Relaxed surfaces of GePdO4 (P21/c)

Miller indices refer to the conventional cell with roughly a = 5.4 Å, b = 4.5 Å, c = 5.4 Å, beta = 112.4°. A slab's termination, or an adsorbate's site, needn't be the most stable one. Unless it was free, the lattice is the bulk crystal's, which may come from another functional.

A (11-1) slab (8 Ge, 32 O and 8 Pd atoms), relaxed in r2SCAN:
48
Lattice="5.9814 0 0 2.9826 6.3125 0 0 0 26.2006" pbc="T T F"
O 0.039 0.014 7.114
O 5.917 6.189 7.129
O 7.567 4.228 8.103
O 4.344 4.224 8.15
Ge 4.459 6.205 8.226
O 1.616 1.865 8.274
O 4.382 1.864 8.318
Pd 7.468 6.199 8.327
Pd 5.98 3.05 8.35
Ge 2.981 3.063 8.54
O 5.857 6.082 9.538
O 3.097 6.182 9.572
O 2.905 3.161 10.34
O 6.049 3.296 10.315
O 4.559 1.185 11.312
Ge 2.988 6.295 11.426
O 1.412 1.228 11.454
Pd 4.491 3.143 11.544
Pd 5.964 6.297 11.48
Ge 1.487 3.142 11.582
O 7.547 5.066 11.566
O 4.406 5.105 11.703
O 2.917 3.013 12.748
O 6.054 3.123 12.773
O 5.909 0.116 13.427
O 3.065 0.226 13.453
O 4.558 4.446 14.498
Ge 4.495 0.097 14.618
O 7.399 4.486 14.634
Pd 1.491 0.096 14.656
O 4.57 2.011 14.747
Pd 3 3.254 14.72
Ge 5.976 3.256 14.775
O 1.422 2.054 14.888
O 3.077 0.078 15.861
O 8.897 6.255 15.885
O 5.867 3.37 16.629
O 3.107 3.47 16.663
Ge 3.001 0.176 17.661
Pd 5.983 0.189 17.85
O 1.6 1.375 17.883
O 4.365 1.374 17.927
Pd 7.477 3.352 17.874
Ge 4.505 3.347 17.974
O 4.62 5.327 18.05
O 7.379 5.323 18.098
O 5.943 3.225 19.086
O 3.047 3.363 19.071

A (010) slab (6 Ge, 24 O and 6 Pd atoms), relaxed in r2SCAN:
36
Lattice="5.3195 0 0 1.9657 4.9527 0 0 0 27.2765" pbc="T T F"
O 2.49 1.595 7.085
O 6.039 4.186 7.08
Ge 2.783 0.09 8.043
Pd 0.989 2.468 7.994
O 4.571 3.26 8.681
O 1.106 0.586 8.786
O 3.826 0.703 9.416
O 1.925 3.194 9.535
Ge 0.051 0.032 10.234
Pd 3.655 2.504 10.233
O 5.335 1.743 10.983
O 3.511 4.293 11.088
O 6.186 4.305 11.654
O 2.669 1.719 11.768
Ge 2.688 0.022 12.513
Pd 1.007 2.496 12.507
O 4.659 3.263 13.248
O 1.146 0.682 13.346
O 3.805 0.682 13.931
O 1.999 3.263 14.028
Ge 0.028 0.022 14.764
Pd 3.667 2.496 14.769
O 5.329 1.719 15.508
O 3.526 4.305 15.623
O 6.171 4.293 16.188
O 2.676 1.743 16.293
Ge 2.711 0.032 17.043
Pd 0.995 2.504 17.044
O 4.585 3.194 17.742
O 1.166 0.703 17.86
O 3.766 0.586 18.491
O 1.911 3.26 18.596
Ge 0.124 0.09 19.233
Pd 3.649 2.468 19.283
O 5.15 1.595 20.192
O 3.379 4.186 20.197

A (10-1) slab (6 Ge, 24 O and 6 Pd atoms), relaxed in r2SCAN:
36
Lattice="4.5218 0 0 0 5.9814 0 0 0 27.1836" pbc="T T F"
O 0.668 1.421 7.109
O 0.697 4.565 7.152
Ge 0.158 0.018 8.123
Pd 4.518 2.98 8.091
O 3.619 1.369 8.943
O 3.635 4.612 8.885
O 1.539 2.925 9.269
O 1.402 0.078 9.465
Ge 2.312 1.486 10.284
Pd 2.279 4.487 10.274
O 3.142 2.908 11.137
O 3.03 0.054 11.249
O 0.88 1.574 11.592
O 0.765 4.393 11.55
Ge 0.027 2.979 12.491
Pd 0.025 5.965 12.489
O 3.786 1.562 13.418
O 3.693 4.392 13.376
O 1.432 3.065 13.807
O 1.525 5.894 13.765
Pd 2.286 1.491 14.695
Ge 2.288 4.478 14.693
O 3.026 3.064 15.633
O 3.141 5.882 15.591
O 0.769 1.421 15.934
O 0.881 4.548 16.047
Pd 0.018 2.97 16.909
Ge 0.051 5.971 16.899
O 3.663 1.397 17.719
O 3.8 4.531 17.914
O 1.358 0.106 18.241
O 1.374 2.845 18.299
Ge 2.419 1.458 19.061
Pd 2.257 4.476 19.092
O 2.958 2.891 20.031
O 2.929 0.054 20.074

A (21-1) slab (10 Ge, 40 O and 10 Pd atoms), relaxed in r2SCAN with the first 22 atoms held:
60
Lattice="6.9816 0 0 0.3733 7.489 0 0 0 25.6246" pbc="T T F"
O 1.216 3.287 10.797
Ge 2.929 2.584 11.071
Ge 6.419 2.584 11.071
O 4.641 1.882 11.346
O 5.803 4.254 11.649
O 1.87 5.876 11.697
O 2.454 1.02 11.969
Pd 0.715 0.132 12.21
Pd 4.206 0.132 12.21
O 6.332 6.733 12.452
O 6.915 1.876 12.724
O 2.983 3.499 12.772
O 4.145 5.871 13.075
Ge 2.366 5.168 13.35
Ge 5.857 5.168 13.35
O 0.588 4.466 13.624
O 1.75 6.838 13.928
O 4.426 0.972 13.975
O 5.382 3.604 14.247
Pd 0.153 2.716 14.489
Pd 3.644 2.716 14.489
O 1.906 1.828 14.731
O 2.919 0.654 7.119
O 3.982 3.062 7.199
Pd 2.297 2.401 7.747
Pd 5.606 2.36 7.717
O 0.462 1.506 7.853
O 5.325 0.422 8.221
O 1.489 4.091 8.152
O 4.467 5.703 8.208
Ge 3.83 7.347 8.638
Ge 0.022 0.061 8.913
O 2.028 6.713 8.931
O 2.934 1.591 9.4
O 5.974 3.32 9.4
O 6.872 5.888 9.549
Pd 1.639 4.983 9.86
Pd 5.126 5.051 9.91
O 3.402 4.125 10.151
O 4.357 6.805 10.401
O 7.002 0.929 10.485
O 2.832 4.446 15.046
O 5.947 6.105 15.005
O 6.693 1.017 15.436
Ge 4.941 0.211 15.667
Ge 1.421 0.454 15.927
O 3.481 7.137 15.947
O 4.271 1.921 16.198
O 0.383 3.581 16.197
O 1.389 6.299 16.73
Pd 3.121 5.371 16.788
Pd 6.647 5.377 16.753
O 4.912 4.543 16.943
O 5.811 7.059 17.297
O 1.423 1.371 17.545
Ge 4.457 2.966 17.639
Ge 0.477 2.817 17.825
O 2.87 3.672 17.942
O 5.815 2.238 18.422
O 0.331 4.49 18.451
